Relaxed structures: Pm-3m RbAu(110) on Fm-3m Mg2Sn(110)

4 cells of RbAu(110) on 3 of Mg2Sn(110), with [001] along [1-1-2]; the film is strained by +2.0% and +2.0% in the plane and −0.9% along its normal. The learned potential PET-MAD placed the film on the substrate, for up to three pairs of terminations. DFT then relaxed up to 6 Å on each side of the interface, with the rest of the substrate held and the rest of the film rigid, and the same atoms of each slab alone.

The interface (32 Au, 60 Mg, 32 Rb and 30 Sn atoms), relaxed in r2SCAN+rVV10:
154
Lattice="4.7641 6.7374 0 -9.5282 6.7374 0 0 0 57.6" pbc="T T F"
Sn -2.38 3.37 6.61
Sn -7.144 10.107 6.61
Sn -2.38 10.107 6.61
Mg 0.003 1.825 6.895
Mg -4.761 4.908 6.896
Mg 0.003 4.908 6.896
Mg -4.761 8.563 6.895
Mg 0.003 8.563 6.895
Mg -4.761 11.646 6.896
Sn -0.001 0 9.105
Mg -2.381 1.732 9.078
Mg -2.379 5.004 9.075
Mg 2.385 5.004 9.075
Sn -4.766 6.738 9.105
Sn -0.001 6.738 9.105
Mg -7.146 8.47 9.078
Mg -2.381 8.47 9.078
Mg -2.379 11.741 9.075
Mg 0 1.684 11.501
Sn -2.382 3.369 11.501
Sn 2.382 3.369 11.501
Mg -4.764 5.053 11.501
Mg 0 5.053 11.501
Mg -4.764 8.422 11.501
Mg 0 8.422 11.501
Sn -2.382 10.106 11.501
Mg -4.764 11.79 11.501
Sn 0 0 13.883
Mg -2.382 1.684 13.883
Mg -7.146 5.053 13.883
Mg -2.382 5.053 13.883
Mg 2.382 5.053 13.883
Sn -4.764 6.737 13.883
Sn 0 6.737 13.883
Mg -7.146 8.422 13.883
Mg -2.382 8.422 13.883
Mg 0 1.684 16.265
Sn -2.382 3.369 16.265
Sn 2.382 3.369 16.265
Mg -4.764 5.053 16.265
Mg 0 5.053 16.265
Mg -4.764 8.422 16.265
Mg 0 8.422 16.265
Sn -2.382 10.106 16.265
Mg -4.764 11.79 16.265
Sn 0 0 18.647
Mg -2.382 1.684 18.647
Mg -7.146 5.053 18.647
Mg -2.382 5.053 18.647
Mg 2.382 5.053 18.647
Sn -4.764 6.737 18.647
Sn 0 6.737 18.647
Mg -7.146 8.422 18.647
Mg -2.382 8.422 18.647
Mg 0 1.684 21.029
Sn -2.382 3.369 21.029
Sn 2.382 3.369 21.029
Mg -4.764 5.053 21.029
Mg 0 5.053 21.029
Mg -4.764 8.422 21.029
Mg 0 8.422 21.029
Sn -2.382 10.106 21.029
Mg -4.764 11.79 21.029
Sn 0 0 23.411
Mg -2.382 1.684 23.411
Mg -7.146 5.053 23.411
Mg -2.382 5.053 23.411
Mg 2.382 5.053 23.411
Sn -4.764 6.737 23.411
Sn 0 6.737 23.411
Mg -7.146 8.422 23.411
Mg -2.382 8.422 23.411
Mg 0.022 1.618 25.842
Sn -2.393 3.349 25.83
Mg 0.056 5.046 25.756
Mg -4.851 5.097 25.804
Mg -0.039 8.411 25.796
Sn -7.135 10.096 25.753
Sn -2.389 10.121 25.836
Mg -4.764 11.798 25.824
Mg -4.738 8.396 25.883
Mg -2.424 5.513 27.61
Mg 2.419 8.288 28.121
Mg -7.23 8.482 28.113
Mg 2.293 5.028 28.181
Mg -7.022 5.112 28.232
Sn -0.005 6.746 28.164
Mg -2.328 8.534 28.345
Sn -4.746 13.375 28.293
Sn -4.753 6.893 28.42
Au 1.173 3.369 29.962
Au -0.921 1.637 30.447
Au -2.005 10.26 30.359
Au -3.473 7.917 30.942
Rb -2.647 4.617 31.099
Rb -5.155 10.941 31.14
Rb -7.02 7.256 31.383
Rb 0.188 7.735 31.471
Rb -0.032 2.7 33.859
Rb -2.428 9.431 34.013
Au -3.588 2.867 34.091
Au -1.206 5.993 34.063
Rb 2.357 6.119 34.086
Rb -4.74 6.163 34.08
Au -6.047 9.465 34.077
Au -3.685 12.705 34.078
Au -1.236 1.042 36.851
Au -6 4.411 36.851
Rb -2.427 4.411 36.851
Au 1.146 4.411 36.851
Rb -7.191 7.779 36.851
Au -3.618 7.779 36.851
Rb -0.045 7.779 36.851
Rb -4.809 11.148 36.851
Au -3.618 2.726 39.686
Rb -0.045 2.726 39.686
Au -8.382 6.095 39.686
Rb -4.809 6.095 39.686
Au -1.236 6.095 39.686
Rb 2.337 6.095 39.686
Au -6 9.464 39.686
Rb -2.427 9.464 39.686
Au -1.236 1.042 42.52
Au -6 4.411 42.52
Rb -2.427 4.411 42.52
Au 1.146 4.411 42.52
Rb -7.191 7.779 42.52
Au -3.618 7.779 42.52
Rb -0.045 7.779 42.52
Rb -4.809 11.148 42.52
Au -3.618 2.726 45.355
Rb -0.045 2.726 45.355
Au -8.382 6.095 45.355
Rb -4.809 6.095 45.355
Au -1.236 6.095 45.355
Rb 2.337 6.095 45.355
Au -6 9.464 45.355
Rb -2.427 9.464 45.355
Rb -2.428 4.407 48.139
Rb -7.192 7.776 48.139
Rb -0.045 7.776 48.139
Rb -4.81 11.145 48.139
Au -1.238 1.041 48.213
Au -6.002 4.41 48.213
Au 1.144 4.41 48.213
Au -3.62 7.778 48.213
Au -3.625 2.727 50.857
Au -8.389 6.096 50.857
Au -1.243 6.096 50.857
Au -6.007 9.464 50.857
Rb -0.048 2.722 51.034
Rb -4.812 6.091 51.034
Rb 2.334 6.091 51.034
Rb -2.43 9.46 51.034

The strained slab of Pm-3m RbAu(110) alone (32 Au and 32 Rb atoms), relaxed in r2SCAN+rVV10:
64
Lattice="4.7641 6.7374 0 -9.5282 6.7374 0 0 0 33.6" pbc="T T F"
Rb -2.429 4.423 6.869
Rb -7.193 7.792 6.869
Rb -0.047 7.792 6.869
Rb -4.811 11.16 6.869
Au -1.243 1.058 7.044
Au -6.007 4.427 7.044
Au 1.139 4.427 7.044
Au -3.625 7.796 7.044
Au -3.62 2.741 9.691
Au -8.384 6.11 9.691
Au -1.238 6.11 9.691
Au -6.002 9.478 9.691
Rb -0.045 2.739 9.763
Rb -4.809 6.108 9.763
Rb 2.337 6.108 9.763
Rb -2.427 9.477 9.763
Au -1.236 1.058 12.548
Au -6 4.427 12.548
Rb -2.427 4.427 12.548
Au 1.146 4.427 12.548
Rb -7.191 7.795 12.548
Au -3.618 7.795 12.548
Rb -0.045 7.795 12.548
Rb -4.809 11.164 12.548
Au -3.618 2.742 15.383
Rb -0.045 2.742 15.383
Au -8.382 6.111 15.383
Rb -4.809 6.111 15.383
Au -1.236 6.111 15.383
Rb 2.337 6.111 15.383
Au -6 9.48 15.383
Rb -2.427 9.48 15.383
Au -1.236 1.058 18.217
Au -6 4.427 18.217
Rb -2.427 4.427 18.217
Au 1.146 4.427 18.217
Rb -7.191 7.795 18.217
Au -3.618 7.795 18.217
Rb -0.045 7.795 18.217
Rb -4.809 11.164 18.217
Au -3.618 2.742 21.052
Rb -0.045 2.742 21.052
Au -8.382 6.111 21.052
Rb -4.809 6.111 21.052
Au -1.236 6.111 21.052
Rb 2.337 6.111 21.052
Au -6 9.48 21.052
Rb -2.427 9.48 21.052
Rb -2.427 4.423 23.836
Rb -7.191 7.792 23.836
Rb -0.045 7.792 23.836
Rb -4.809 11.161 23.836
Au -1.238 1.057 23.91
Au -6.002 4.426 23.91
Au 1.145 4.426 23.91
Au -3.619 7.794 23.91
Au -3.625 2.743 26.554
Au -8.389 6.112 26.554
Au -1.243 6.112 26.554
Au -6.007 9.48 26.554
Rb -0.047 2.738 26.731
Rb -4.811 6.107 26.731
Rb 2.335 6.107 26.731
Rb -2.429 9.476 26.731
